Relaxed structures from a DFT study of Mg on Ga's site next to interstitial F in GaN (P63mc)

They can include metastable forms, forms that only their symmetry keeps from distorting, and reference structures, such as a clean host or a free molecule. Many lattices were held, and may come from another functional. Learned potentials proposed many of the starting structures, and made any amorphous part.

A supercell with the defect (1 F, 77 Ga, 1 Mg and 78 N atoms, charge -2), relaxed in r2SCAN:
157
Lattice="11.1438 -2.7574 5.1846 -1.592 -8.2721 10.3692 6.3679 -5.5148 -10.3692" pbc="T T T"
N 7.977 -6.45 -8.413
Ga 6.367 -7.341 -7.785
N 9.538 -7.355 -5.82
N 12.682 -7.381 -5.842
N 6.364 -7.349 -5.829
N 4.783 -4.604 -5.798
Ga 6.373 -9.185 -5.196
Ga 4.774 -6.433 -5.179
Ga 7.958 -6.441 -5.176
Ga 11.157 -6.445 -5.186
N 6.385 -9.182 -3.253
N 9.549 -9.194 -3.23
N 12.719 -9.208 -3.227
N 15.922 -9.193 -3.239
N 4.773 -6.437 -3.226
N 7.95 -6.436 -3.225
N 11.117 -6.442 -3.224
N 3.181 -3.68 -3.236
N 6.369 -3.675 -3.23
N 14.238 -6.484 -3.047
Ga 4.787 -10.106 -2.611
Ga 7.958 -10.11 -2.589
Ga 11.14 -10.116 -2.592
Ga 14.328 -10.095 -2.602
Ga 6.362 -7.355 -2.588
Ga 9.539 -7.354 -2.588
Ga 15.903 -7.33 -2.595
Ga 4.773 -4.595 -2.598
Ga 7.959 -4.596 -2.598
Ga 12.693 -7.376 -2.541
N 4.845 -10.075 -0.699
N 6.396 -12.869 -0.633
N 7.981 -10.109 -0.637
N 11.144 -10.111 -0.641
N 14.326 -10.105 -0.645
N 9.545 -7.351 -0.632
N 12.699 -7.377 -0.578
N 3.202 -7.335 -0.63
N 6.377 -7.338 -0.636
N 4.785 -4.589 -0.642
N 7.961 -4.594 -0.649
N 11.151 -4.602 -0.643
N 3.191 -1.842 -0.642
Ga 4.744 -11.954 0.002
Ga 7.964 -11.951 0.006
Ga 11.139 -11.95 -0.015
Ga 14.335 -11.944 -0.014
Ga 6.379 -9.187 -0.011
Ga 9.559 -9.189 0.007
Ga 12.733 -9.207 0.024
Ga 4.778 -6.429 0.007
Ga 7.958 -6.428 0.004
Ga 11.132 -6.435 0.022
Ga 14.318 -6.439 -0.026
Ga 3.19 -3.679 -0.003
Ga 6.373 -3.672 -0.002
Ga 9.557 -3.685 -0.018
Ga 1.595 -0.914 -0.001
N 9.556 -14.705 1.945
N 11.128 -11.936 1.916
N 14.343 -11.943 1.921
N 6.378 -3.671 1.943
N 9.553 -3.707 1.914
N 4.859 -11.999 2.021
N 7.981 -11.951 1.959
N 6.367 -9.193 1.95
N 9.55 -9.188 1.958
N 12.737 -9.207 1.971
N 3.184 -9.095 2.021
N 1.587 -6.415 1.956
N 4.786 -6.411 1.961
N 7.956 -6.436 1.956
N 11.14 -6.438 1.971
N 3.193 -3.678 1.953
Ga 6.407 -12.889 2.622
Ga 9.567 -12.869 2.594
Ga 12.73 -12.841 2.575
Ga 4.755 -10.124 2.578
Ga 7.955 -10.114 2.591
Ga 11.139 -10.117 2.603
Ga 14.331 -10.126 2.61
Ga 6.361 -7.358 2.59
Ga 9.546 -7.352 2.601
Ga 12.739 -7.361 2.593
Ga 3.186 -7.309 2.622
Ga 1.593 -4.586 2.591
Ga 4.792 -4.581 2.599
Ga 7.963 -4.592 2.592
Ga 11.14 -4.595 2.602
Ga 3.197 -1.842 2.597
Ga 6.378 -1.831 2.614
N 14.433 -15.76 4.441
N 12.676 -12.71 4.443
N 9.539 -12.867 4.547
N 7.953 -10.111 4.548
N 6.362 -7.359 4.547
N 12.748 -7.364 4.547
N 1.594 -4.593 4.542
N 7.95 -4.609 4.543
N 11.172 -4.637 4.55
N 6.382 -12.878 4.578
N 1.588 -10.098 4.571
N 4.772 -10.112 4.551
N 11.118 -10.069 4.551
N 3.181 -7.334 4.577
N 9.542 -7.345 4.552
N 4.773 -4.605 4.551
Mg 12.776 -14.684 5.187
Ga 4.778 -11.954 5.179
Ga 7.966 -11.953 5.193
Ga 14.314 -11.979 5.187
Ga 11.14 -11.928 5.164
Ga 3.18 -9.187 5.18
Ga 6.359 -9.196 5.18
Ga 9.538 -9.18 5.188
Ga 12.744 -9.204 5.184
Ga 11.156 -6.452 5.185
Ga 1.584 -6.428 5.192
Ga 4.776 -6.431 5.194
Ga 7.949 -6.429 5.184
Ga 3.189 -3.675 5.183
Ga 6.367 -3.653 5.183
Ga 9.569 -3.695 5.162
F 14.273 -13.822 5.927
N 7.964 -11.948 7.146
N 11.143 -11.945 7.131
N 3.183 -9.194 7.139
N 6.368 -9.192 7.135
N 9.549 -9.187 7.14
N 1.586 -6.432 7.142
N 4.773 -6.442 7.145
N 7.957 -6.432 7.137
N 11.146 -6.43 7.138
Ga 9.565 -12.876 7.77
Ga 12.748 -12.891 7.774
Ga 1.588 -10.115 7.772
Ga 4.775 -10.11 7.774
Ga 7.961 -10.11 7.774
Ga 11.15 -10.116 7.767
Ga 3.176 -7.357 7.773
Ga 6.37 -7.354 7.776
Ga -0.011 -7.347 7.792
Ga 9.553 -7.347 7.768
N 4.781 -10.107 9.724
N 7.963 -10.11 9.723
N 11.146 -10.109 9.722
N 3.187 -7.358 9.721
N 6.372 -7.352 9.723
N 9.558 -7.349 9.715
Ga 11.145 -11.947 10.376
Ga 3.186 -9.192 10.369
Ga 6.371 -9.19 10.374
Ga 9.557 -9.188 10.355
N 11.139 -11.946 12.329
N 6.376 -9.187 12.312
N 9.564 -9.186 12.29
Ga 7.978 -10.134 12.942
